Relaxed point defects in Al2CS (I-42d)

Each is one defect in a periodic cell, named by the atoms that it adds and removes. Nearby atoms may have rearranged, and its site needn't be the most stable one. Unless it was free, the lattice is the bulk crystal's, which may come from another functional.

Na in place of one Al atom (Al31C16NaS16, charge +2), loosely relaxed in r2SCAN:
64
Lattice="-10.0302 0 0 0 -10.0302 0 -5.0151 -5.0151 9.6797" pbc="T T T"
S -2.418 -2.455 0.031
C -5.024 -0.03 0.01
S -7.535 -2.511 0.079
C -0.736 -9.321 0.761
Al -1.029 -6.367 0.915
Na -8.567 -9.015 0.991
Al -5.821 -6.239 1.145
Al -4.194 -8.772 1.212
Al -9.257 -3.762 1.213
Al -4.052 -3.761 1.209
Al -5.823 -1.273 1.292
Al -1.038 -1.158 1.488
C -10.714 -8.219 1.616
S -7.535 -5.008 2.348
C -5.017 -7.487 2.419
S -2.415 -5.068 2.384
C -4.983 -2.603 2.441
C -10.026 -2.484 2.459
S -2.773 -10.127 2.572
S -7.286 -10.197 2.656
Al -11.364 -8.583 3.539
Al -6.198 -8.432 3.647
Al -3.723 -6.629 3.587
Al -11.312 -3.376 3.619
Al -8.719 -11.688 3.675
Al -3.843 -11.735 3.731
Al -6.239 -3.422 3.656
Al -8.416 -6.302 3.914
S -9.997 -10.019 4.793
C -12.467 -7.521 4.764
S -9.996 -5.003 4.815
S -4.989 -10.028 4.936
C -7.415 -7.521 4.905
S -4.976 -5.045 4.855
C -7.47 -2.558 4.881
C -12.541 -2.541 4.872
Al -11.639 -11.281 6.028
Al -8.405 -8.763 6.042
Al -3.31 -8.804 5.957
Al -11.544 -6.301 5.954
Al -6.622 -11.287 6.07
Al -6.549 -6.222 6.133
Al -3.399 -3.777 6.062
Al -8.34 -3.74 6.121
S -10.011 -12.535 7.163
C -12.485 -9.976 7.22
C -7.523 -10.003 7.233
S -9.989 -7.493 7.249
C -12.431 -5.018 7.204
S -4.98 -12.555 7.32
S -4.985 -7.542 7.264
C -7.479 -5.013 7.327
Al -13.399 -6.307 8.13
Al -11.206 -14.121 8.449
Al -13.726 -10.881 8.432
Al -8.863 -10.827 8.37
Al -11.252 -9.114 8.446
Al -6.405 -13.965 8.545
Al -6.292 -9.162 8.476
Al -8.749 -5.907 8.514
S -12.308 -12.364 9.485
S -7.807 -12.426 9.539
C -5.005 -10.048 9.638
C -10.001 -9.933 9.66

Na in place of one Al atom (Al31C16NaS16, charge +1, atomic moments summing to 0.4 μB), loosely relaxed in r2SCAN:
64
Lattice="-10.0302 0 0 0 -10.0302 0 -5.0151 -5.0151 9.6797" pbc="T T T"
C -4.989 -10.032 0.006
Na -9.308 -8.775 1.189
Al -4.107 -8.778 1.205
Al -5.881 -6.28 1.193
Al -0.941 -6.162 1.202
Al -9.116 -3.763 1.206
Al -4.124 -3.765 1.219
Al -0.944 -1.365 1.225
Al -5.882 -1.239 1.234
S -7.459 -10.085 2.434
S -2.456 -10.02 2.423
C -4.984 -7.522 2.41
S -7.49 -5.002 2.42
S -2.53 -4.985 2.44
C -10.007 -2.526 2.43
C -4.99 -2.512 2.421
C -10.231 -7.234 2.659
Al -3.742 -11.664 3.633
Al -8.725 -11.641 3.603
Al -6.26 -8.439 3.582
Al -3.768 -6.635 3.644
Al -11.262 -3.389 3.647
Al -6.246 -3.381 3.634
Al -11.333 -8.419 3.735
Al -8.731 -6.547 3.7
C -12.518 -12.535 4.85
S -10.009 -10.024 4.826
S -4.987 -10.044 4.826
C -7.491 -7.537 4.816
C -7.506 -2.509 4.838
C -2.55 -7.503 4.896
S -10.035 -4.985 4.87
S -5.004 -5.007 4.851
Al -6.613 -11.281 6.024
Al -8.387 -8.775 6.038
Al -6.618 -6.278 6.024
Al -8.422 -3.734 6.027
Al -11.627 -11.287 6.061
Al -3.41 -8.8 6.058
Al -11.634 -6.266 6.066
Al -3.372 -3.759 6.062
C -7.5 -10.036 7.239
S -5.041 -7.561 7.228
S -10.017 -7.534 7.247
C -7.573 -5.048 7.198
S -10.004 -12.528 7.26
S -4.996 -12.544 7.269
C -12.527 -10.031 7.251
C -12.504 -5.004 7.27
Al -6.331 -14.133 8.353
Al -13.737 -6.002 8.376
Al -11.275 -14.134 8.506
Al -13.743 -10.924 8.497
Al -8.752 -10.909 8.451
Al -11.269 -9.155 8.461
Al -6.253 -9.158 8.454
Al -8.787 -5.91 8.464
C -5.232 -5.329 9.404
S -12.459 -12.477 9.646
S -7.477 -12.549 9.668
C -15.026 -10.017 9.667
C -9.999 -10.027 9.666
S -7.546 -7.56 9.654
S -12.511 -7.536 9.672

Na in place of one Al atom (Al31C16NaS16, charge +3, atomic moments summing to 0.5 μB), loosely relaxed in r2SCAN:
64
Lattice="-10.0302 0 0 0 -10.0302 0 -5.0151 -5.0151 9.6797" pbc="T T T"
S -2.426 -2.448 0.026
C -5.028 -0.012 0.022
S -7.535 -2.499 0.077
Na -8.52 -9.569 0.444
C -0.693 -9.261 0.815
Al -1.019 -6.319 0.971
Al -4.222 -8.753 1.228
Al -5.845 -6.244 1.157
Al -4.078 -3.753 1.217
Al -9.242 -3.742 1.217
Al -5.835 -1.234 1.321
Al -1.087 -1.193 1.484
C -10.607 -8.239 1.656
C -5.02 -7.471 2.436
S -2.414 -5.053 2.411
S -7.52 -4.97 2.352
C -4.989 -2.576 2.446
C -10.02 -2.452 2.453
S -7.372 -10.094 2.583
S -2.768 -10.114 2.554
Al -11.395 -8.61 3.585
Al -6.229 -8.412 3.634
Al -3.738 -6.616 3.606
Al -11.3 -3.352 3.632
Al -3.844 -11.733 3.741
Al -8.7 -11.637 3.658
Al -6.243 -3.399 3.662
Al -8.377 -6.27 3.906
S -9.996 -9.998 4.8
C -12.472 -7.517 4.778
S -9.976 -4.982 4.802
S -5.004 -10.035 4.91
C -7.419 -7.501 4.916
S -4.981 -5.028 4.867
C -12.538 -2.53 4.884
C -7.476 -2.528 4.878
Al -11.505 -6.28 5.931
Al -11.641 -11.278 6.049
Al -3.329 -8.835 5.952
Al -6.623 -11.273 6.074
Al -8.396 -8.747 6.056
Al -6.55 -6.205 6.143
Al -3.394 -3.783 6.068
Al -8.343 -3.714 6.118
S -10.01 -12.519 7.195
C -12.496 -9.98 7.243
C -7.522 -10 7.246
S -5.006 -7.577 7.235
C -12.421 -5.023 7.213
S -9.989 -7.488 7.256
C -7.487 -4.994 7.343
S -4.978 -12.567 7.352
Al -13.316 -6.461 7.985
Al -8.853 -10.819 8.392
Al -11.198 -14.094 8.457
Al -6.444 -13.926 8.538
Al -13.706 -10.906 8.479
Al -6.284 -9.174 8.486
Al -11.249 -9.12 8.458
Al -8.768 -5.896 8.521
S -12.389 -12.426 9.605
S -7.778 -12.411 9.602
C -15.026 -10.046 9.664
C -10.008 -9.944 9.673

Na in place of one Al atom (Al63C32NaS32, charge -2), relaxed in r2SCAN:
128
Lattice="0 -10.0302 -9.6797 -10.0302 0 -9.6797 10.0302 0 -9.6797" pbc="T T T"
S -2.496 -10.024 -26.607
Al -1.279 -8.326 -25.367
S -0.003 -10.02 -24.205
S -0.002 -4.976 -24.149
Al -3.419 -8.768 -22.961
Al 1.621 -8.776 -23.002
Al -1.639 -6.256 -22.988
S -5.014 -7.523 -21.776
S -0.006 -7.521 -21.779
Al -1.256 -9.142 -20.569
Al 3.768 -9.149 -20.576
Al -3.771 -5.891 -20.57
Al 1.25 -5.893 -20.577
Al -1.261 -4.112 -20.576
Al -6.295 -9.135 -20.542
C 5.016 -10.028 -19.356
S -2.507 -7.52 -19.359
S 2.505 -7.527 -19.363
C -0.006 -5.011 -19.364
Na -9.175 -8.771 -18.154
Al -5.899 -6.271 -18.18
Al 4.136 -6.273 -18.151
Al -4.133 -3.753 -18.157
Al 0.884 -3.741 -18.167
Al -0.879 -1.279 -18.185
Al -4.147 -8.775 -18.149
Al 0.886 -8.777 -18.149
Al 5.929 -8.777 -18.149
Al -0.887 -6.262 -18.149
S 2.506 -10.028 -16.938
C -5.016 -7.513 -16.941
C 0 -7.521 -16.938
C 5.016 -7.527 -16.94
S -7.509 -5.007 -16.93
S -2.507 -5.014 -16.937
S 2.506 -5.02 -16.946
S 7.479 -4.987 -16.944
C -5.011 -2.501 -16.934
C 0.004 -2.513 -16.934
C 5.02 -2.525 -16.939
S 2.61 -0.077 -16.872
C 9.88 -7.295 -16.755
Al -6.298 -8.417 -15.757
Al -1.258 -8.411 -15.73
Al 3.767 -8.407 -15.722
Al -8.811 -6.617 -15.69
Al -3.765 -6.639 -15.732
Al 1.259 -6.635 -15.728
Al 6.266 -6.631 -15.727
Al -6.269 -3.392 -15.736
Al -1.243 -3.387 -15.728
Al 3.757 -3.387 -15.73
Al -3.744 -1.609 -15.741
Al 1.277 -1.606 -15.75
C -7.517 -7.515 -14.51
C -2.509 -7.522 -14.52
C 2.507 -7.524 -14.514
C 7.465 -7.512 -14.471
S -5.007 -5.012 -14.516
S 0 -5.021 -14.517
S 5.001 -5.013 -14.519
C -7.516 -2.51 -14.516
C -2.503 -2.505 -14.516
C 2.5 -2.518 -14.514
C 7.511 -2.517 -14.525
S -5.014 -0.003 -14.517
Al -3.42 -8.788 -13.34
Al 1.621 -8.78 -13.295
Al -6.638 -6.268 -13.308
Al -1.613 -6.284 -13.297
Al 3.39 -6.266 -13.298
Al -8.419 -3.762 -13.309
Al -3.383 -3.764 -13.308
Al 1.622 -3.762 -13.311
Al 6.626 -3.763 -13.311
Al -6.637 -1.253 -13.308
Al 3.389 -1.255 -13.322
Al -1.615 -1.239 -13.319
S -5.016 -7.522 -12.102
S -0.001 -7.535 -12.091
C -7.517 -5.012 -12.098
C -2.502 -5.02 -12.096
C 2.5 -5.003 -12.104
C 7.511 -5.007 -12.094
S -5.007 -2.512 -12.101
S 0 -2.503 -12.102
S 5.001 -2.51 -12.105
C -7.517 -0.008 -12.102
C -2.51 -0.001 -12.094
C 2.506 -0.001 -12.102
C 7.463 -0.013 -12.148
Al -1.278 -9.232 -10.931
Al -3.746 -5.917 -10.876
Al 1.278 -5.915 -10.87
Al -6.268 -4.131 -10.882
Al -1.241 -4.138 -10.889
Al 3.76 -4.136 -10.892
Al -8.813 -0.909 -10.929
Al -3.767 -0.883 -10.885
Al 1.256 -0.889 -10.891
Al 6.265 -0.895 -10.894
C 9.883 -0.227 -9.859
S -2.497 -7.535 -9.693
S 2.615 -7.441 -9.748
C -5.01 -5.022 -9.682
C 0.006 -5.01 -9.68
C 5.023 -4.997 -9.679
S -7.513 -2.519 -9.69
S -2.507 -2.509 -9.683
S 2.507 -2.504 -9.675
S 7.479 -2.538 -9.675
C -5.016 -0.008 -9.673
C 0 -0.002 -9.677
Al -4.134 -3.769 -8.461
Al 0.887 -3.78 -8.451
Al -0.887 -1.264 -8.47
Al 4.137 -1.253 -8.468
Al -0.88 -6.245 -8.432
Al -5.904 -1.251 -8.439
C -0.003 -2.512 -7.251
S -2.507 -0.004 -7.261
Al -3.771 -1.634 -6.052
Al -1.261 -3.412 -6.044
Al 1.253 -1.63 -6.041
S -5.017 0 -4.846
S -0.005 -0.002 -4.842
Al -1.641 -1.266 -3.634
S -0.006 -2.55 -2.475

Na in place of one Al atom (Al63C32NaS32, atomic moments summing to 1 μB), relaxed in r2SCAN:
128
Lattice="0 -10.0302 -9.6797 -10.0302 0 -9.6797 10.0302 0 -9.6797" pbc="T T T"
S -2.48 -10.018 -26.616
Al -1.324 -8.412 -25.302
S 0.002 -10.021 -24.208
Al 1.626 -8.77 -22.991
Al -1.643 -6.265 -22.962
Al -3.43 -8.774 -22.944
C 2.507 -10.027 -21.781
S -0.004 -7.522 -21.781
Al -1.258 -9.144 -20.564
Al 3.761 -9.144 -20.571
Al -3.771 -5.895 -20.561
Al 1.255 -5.901 -20.574
Al -1.257 -4.142 -20.568
Al -6.29 -9.129 -20.535
C 5.017 -10.026 -19.356
S -2.508 -7.52 -19.36
S 2.507 -7.524 -19.363
C -0.001 -5.021 -19.36
S 2.512 -2.521 -19.366
Al -5.902 -6.281 -18.18
Al 4.13 -6.273 -18.153
Al 0.892 -3.771 -18.154
Na -9.313 -8.774 -18.148
Al -4.139 -8.775 -18.15
Al 0.884 -8.776 -18.15
Al 5.904 -8.775 -18.149
Al -0.888 -6.273 -18.149
Al -4.138 -3.765 -18.137
Al -0.941 -1.352 -18.14
C -5.019 -7.517 -16.945
C 0 -7.524 -16.938
C 5.016 -7.526 -16.939
S -2.505 -5.013 -16.938
S 2.509 -5.023 -16.943
S 7.485 -4.991 -16.925
C -5.01 -2.497 -16.932
C 0.007 -2.529 -16.927
C 5.016 -2.523 -16.944
S 2.555 -0.057 -16.909
C 9.818 -7.232 -16.692
Al -6.291 -8.425 -15.764
Al -1.26 -8.409 -15.736
Al 3.759 -8.41 -15.728
Al -3.767 -6.639 -15.74
Al 1.256 -6.642 -15.729
Al 6.246 -6.632 -15.714
Al -6.265 -3.388 -15.729
Al -1.246 -3.405 -15.714
Al 3.76 -3.391 -15.731
Al -3.753 -1.624 -15.723
Al 1.287 -1.621 -15.75
Al -8.752 -6.549 -15.643
C -7.507 -7.52 -14.513
C -2.512 -7.521 -14.527
C 2.507 -7.526 -14.513
C 7.459 -7.506 -14.462
S -5.009 -5.011 -14.521
S 0.002 -5.026 -14.512
S 5.005 -5.014 -14.514
S 10.009 -4.981 -14.48
C -7.517 -2.504 -14.516
C -2.501 -2.507 -14.513
C 2.504 -2.518 -14.515
C 7.506 -2.515 -14.528
S -5.009 -0.001 -14.52
Al -3.43 -8.78 -13.355
Al 1.625 -8.785 -13.308
Al -6.62 -6.267 -13.307
Al -1.626 -6.274 -13.314
Al 3.384 -6.266 -13.3
Al -8.396 -3.763 -13.311
Al -3.389 -3.763 -13.309
Al 1.624 -3.762 -13.31
Al 6.628 -3.762 -13.31
Al -6.62 -1.254 -13.313
Al 3.385 -1.254 -13.319
Al -1.627 -1.247 -13.304
C 7.461 -0.015 -12.154
S -5.01 -7.522 -12.101
S 0.004 -7.531 -12.09
S 5.004 -7.519 -12.086
C -7.517 -5.018 -12.101
C -2.502 -5.017 -12.101
C 2.503 -5.003 -12.101
C 7.508 -5.006 -12.089
S -5.009 -2.511 -12.101
S 0.001 -2.499 -12.108
S 5.006 -2.507 -12.107
S 10.008 -2.545 -12.145
C -7.508 -0.003 -12.103
C -2.513 -0.002 -12.088
Al -1.319 -9.142 -10.996
Al -8.755 -0.978 -10.98
Al -3.757 -5.899 -10.896
Al 1.284 -5.9 -10.868
Al -6.264 -4.134 -10.891
Al -1.245 -4.119 -10.905
Al 3.761 -4.13 -10.891
Al -3.77 -0.883 -10.879
Al 1.253 -0.882 -10.891
Al 6.245 -0.89 -10.906
C 9.823 -0.289 -9.924
S -2.481 -7.535 -9.685
S 2.555 -7.464 -9.708
C -5.011 -5.024 -9.684
C 0.005 -4.994 -9.687
C 5.018 -4.998 -9.675
S -2.506 -2.51 -9.682
S 2.51 -2.5 -9.678
S 7.488 -2.529 -9.694
C -5.021 -0.004 -9.67
C 0 0.001 -9.678
Al -0.947 -6.17 -8.477
Al -4.141 -3.755 -8.481
Al 0.892 -3.75 -8.465
Al -0.889 -1.252 -8.471
Al 4.132 -1.252 -8.467
Al -5.905 -1.242 -8.438
S 2.513 -5.003 -7.256
C -0.001 -2.502 -7.255
S -2.509 -0.002 -7.262
S 2.507 0.001 -7.259
Al -1.26 -3.381 -6.052
Al -3.771 -1.629 -6.061
Al 1.256 -1.622 -6.046
S -5.026 -0.004 -4.856
S -0.004 -0.001 -4.841
Al -1.644 -1.255 -3.658

Na in place of one Al atom (Al63C32NaS32, charge +4), loosely relaxed in r2SCAN:
128
Lattice="0 -10.0302 -9.6797 -10.0302 0 -9.6797 10.0302 0 -9.6797" pbc="T T T"
C -0.147 -8.326 -27.041
Al -1.36 -8.625 -25.287
C -2.493 -7.532 -24.209
Al -3.371 -8.775 -22.956
Al 1.64 -8.761 -22.992
Al -1.602 -6.292 -22.981
C -7.426 -10.026 -21.811
S -4.978 -7.524 -21.811
S 0.016 -7.527 -21.794
S 5.026 -7.536 -21.778
C -2.494 -5.026 -21.799
Al -1.234 -9.151 -20.568
Al 3.731 -9.147 -20.576
Al -3.743 -5.914 -20.584
Al 1.269 -5.927 -20.577
Al -1.242 -4.22 -20.567
Al -6.194 -9.094 -20.547
S -2.489 -7.527 -19.374
S 2.519 -7.521 -19.363
C 0.011 -5.05 -19.362
C -4.978 -5.012 -19.378
S 7.509 -7.522 -19.316
S 2.521 -2.532 -19.306
Na -8.977 -9.511 -19.027
Al -4.097 -8.772 -18.153
Al 0.896 -8.786 -18.159
Al 5.791 -8.787 -18.16
Al -5.856 -6.305 -18.209
Al -0.881 -6.307 -18.157
Al 4.12 -6.257 -18.156
Al -4.151 -3.803 -18.125
Al 0.88 -3.833 -18.143
Al -1.327 -1.662 -17.742
C -4.999 -7.524 -16.955
C 0.016 -7.537 -16.945
C 5.014 -7.511 -16.945
S -2.484 -5.016 -16.939
S 2.517 -5.016 -16.938
C 0.033 -2.589 -16.875
C -5.016 -2.526 -16.938
S 2.533 -0.054 -16.941
Al -6.296 -8.423 -15.807
Al -1.248 -8.415 -15.758
Al -3.759 -6.639 -15.755
Al 3.753 -8.402 -15.75
Al 1.274 -6.665 -15.749
Al 6.267 -6.643 -15.728
Al -6.261 -3.416 -15.734
Al 3.793 -3.399 -15.729
Al -3.816 -1.697 -15.666
Al 1.327 -1.614 -15.735
Al -8.611 -6.398 -15.583
Al -1.229 -3.505 -15.611
S 5.063 -10.003 -14.55
C -7.487 -7.518 -14.52
C -2.501 -7.53 -14.537
C 2.521 -7.531 -14.517
S 0.048 -5.067 -14.484
S -5.003 -5.024 -14.524
S 5.042 -5.027 -14.531
C -7.502 -2.496 -14.516
C -2.497 -2.53 -14.5
C 2.532 -2.528 -14.522
S 0.028 -0.029 -14.522
Al -3.51 -8.78 -13.449
Al 1.654 -8.819 -13.361
Al -1.64 -6.242 -13.367
Al -8.363 -3.809 -13.363
Al -6.489 -1.242 -13.418
Al -6.593 -6.273 -13.296
Al 3.417 -6.27 -13.318
Al -3.397 -3.781 -13.298
Al 1.667 -3.76 -13.303
Al 6.654 -3.771 -13.33
Al -1.616 -1.277 -13.283
Al 3.394 -1.257 -13.325
C 7.429 -0.014 -12.184
S 0.082 -7.547 -12.068
C -7.512 -5.014 -12.102
C -2.484 -5.034 -12.103
C 2.549 -5.008 -12.114
S -4.995 -2.509 -12.097
S 0.028 -2.508 -12.123
S 5.037 -2.509 -12.13
S 9.964 -2.528 -12.12
C -2.487 -0.007 -12.097
C 2.51 0 -12.123
Al -8.302 -1.474 -11.408
Al -1.656 -8.693 -11.334
Al -3.785 -5.864 -10.928
Al -6.237 -4.158 -10.91
Al -1.22 -4.1 -10.935
Al 3.806 -4.128 -10.91
Al -3.73 -0.883 -10.874
Al 1.263 -0.881 -10.903
Al 6.199 -0.881 -10.926
Al 1.367 -5.874 -10.85
S 2.59 -7.476 -9.721
C -5.004 -5.018 -9.684
C 0.05 -4.972 -9.72
S -2.479 -2.519 -9.694
S 2.533 -2.508 -9.712
S 7.517 -2.51 -9.746
C -4.983 -0.003 -9.671
C 0.02 -0.002 -9.689
C 4.989 -0.013 -9.693
Al -0.976 -6.091 -8.589
Al -4.114 -3.745 -8.501
Al 0.915 -3.71 -8.497
Al 4.115 -1.281 -8.476
Al -0.87 -1.243 -8.482
Al -5.841 -1.202 -8.401
S -2.496 -5.02 -7.257
S 2.543 -4.987 -7.31
C -4.987 -2.533 -7.27
C 0.023 -2.494 -7.272
S -2.489 -0.007 -7.264
S 2.526 -0.005 -7.264
C 0.065 -7.197 -7.153
S 7.407 -0.042 -7.248
Al -1.238 -3.354 -6.079
Al -3.745 -1.633 -6.076
Al 1.275 -1.614 -6.069
C -2.497 -2.514 -4.858
S -5.043 -0.019 -4.896
S -0.009 -4.965 -4.817
S 0.015 -0.004 -4.842
Al -1.634 -1.222 -3.711

Na in place of one Al atom (Al63C32NaS32, charge -1, atomic moments summing to 0.5 μB), relaxed in r2SCAN:
128
Lattice="0 -10.0302 -9.6797 -10.0302 0 -9.6797 10.0302 0 -9.6797" pbc="T T T"
S -2.499 -10.021 -26.604
Al -1.271 -8.333 -25.358
S -0.004 -10.022 -24.205
S -0.002 -4.974 -24.153
Al -3.411 -8.772 -22.961
Al 1.619 -8.775 -23.002
Al -1.636 -6.259 -22.985
C 2.503 -10.027 -21.782
S -5.013 -7.523 -21.779
S -0.006 -7.52 -21.78
Al -1.254 -9.145 -20.568
Al 3.758 -9.143 -20.574
Al -3.771 -5.895 -20.57
Al 1.251 -5.898 -20.575
Al -1.262 -4.133 -20.568
Al -6.272 -9.122 -20.545
C 5.011 -10.027 -19.359
S -2.508 -7.519 -19.359
S 2.504 -7.524 -19.36
C -0.003 -5.013 -19.359
C 5.016 -5.022 -19.359
Na -9.208 -8.804 -18.203
Al 5.912 -8.779 -18.151
Al -5.902 -6.272 -18.176
Al 0.885 -3.757 -18.152
Al -4.14 -8.774 -18.148
Al 0.882 -8.779 -18.148
Al -0.888 -6.268 -18.148
Al 4.133 -6.273 -18.149
Al -4.139 -3.76 -18.145
Al -0.951 -1.317 -18.124
C -5.019 -7.516 -16.943
C -0.002 -7.523 -16.938
C 5.018 -7.527 -16.938
S -7.51 -5.009 -16.933
S -2.508 -5.011 -16.935
S 2.506 -5.018 -16.941
S 7.481 -4.988 -16.943
C 0.002 -2.516 -16.924
C 5.017 -2.522 -16.938
S 2.582 -0.076 -16.9
C 9.887 -7.323 -16.778
Al -6.304 -8.42 -15.767
Al -1.261 -8.409 -15.733
Al 3.765 -8.409 -15.724
Al -8.805 -6.623 -15.705
Al -3.772 -6.637 -15.735
Al 1.255 -6.64 -15.727
Al 6.268 -6.63 -15.725
Al -6.271 -3.394 -15.735
Al -1.247 -3.398 -15.713
Al 3.758 -3.387 -15.725
Al -3.754 -1.618 -15.732
Al 1.278 -1.604 -15.74
S -5.028 -10.029 -14.535
C -7.519 -7.52 -14.52
C -2.513 -7.518 -14.524
C 2.507 -7.525 -14.512
C 7.471 -7.514 -14.472
S -5.012 -5.011 -14.517
S 0 -5.025 -14.511
S 5.004 -5.014 -14.518
C -7.517 -2.504 -14.515
C -2.506 -2.506 -14.513
C 2.5 -2.515 -14.512
C 7.511 -2.515 -14.526
S -5.011 -0.003 -14.519
Al -3.436 -8.778 -13.35
Al 1.626 -8.783 -13.303
Al -6.641 -6.272 -13.314
Al -1.624 -6.275 -13.307
Al 3.391 -6.265 -13.299
Al -8.407 -3.767 -13.314
Al -3.388 -3.764 -13.306
Al 1.624 -3.759 -13.306
Al 6.629 -3.764 -13.312
Al -6.622 -1.253 -13.314
Al 3.385 -1.251 -13.319
Al -1.616 -1.242 -13.313
C 7.457 -0.01 -12.152
S -5.019 -7.518 -12.102
S 0.003 -7.534 -12.086
C -7.519 -5.016 -12.098
C -2.504 -5.019 -12.096
C 2.503 -5.004 -12.102
C 7.512 -5.008 -12.093
S -5.01 -2.512 -12.097
S -0.004 -2.506 -12.102
S 5.004 -2.508 -12.106
S 10.012 -2.532 -12.135
C -7.503 -0.002 -12.098
C -2.509 -0.004 -12.091
Al -1.334 -9.136 -10.977
Al -8.756 -0.964 -10.967
Al -3.757 -5.908 -10.885
Al 1.286 -5.905 -10.862
Al -6.264 -4.137 -10.889
Al -1.243 -4.135 -10.889
Al 3.76 -4.129 -10.891
Al -3.762 -0.886 -10.88
Al 1.252 -0.887 -10.893
Al 6.244 -0.891 -10.903
C 9.813 -0.29 -9.924
S -2.498 -7.53 -9.685
S 2.602 -7.457 -9.746
C 0.006 -5.01 -9.68
C 5.023 -4.997 -9.68
S -7.515 -2.518 -9.683
S -2.508 -2.513 -9.683
S 2.507 -2.504 -9.677
S 7.487 -2.526 -9.687
C -5.012 -0.006 -9.673
C -0.001 -0.003 -9.677
Al -4.135 -3.765 -8.462
Al 0.889 -3.773 -8.455
Al -0.887 -1.264 -8.471
Al 4.13 -1.254 -8.47
Al -0.881 -6.232 -8.428
Al -5.895 -1.246 -8.437
C -0.003 -2.512 -7.252
C 5.016 -2.5 -7.255
S -2.508 -0.004 -7.26
S 2.505 0 -7.256
Al -3.771 -1.631 -6.053
Al -1.261 -3.408 -6.047
Al 1.253 -1.63 -6.045
S -0.005 -0.001 -4.838
Al -1.646 -1.256 -3.65
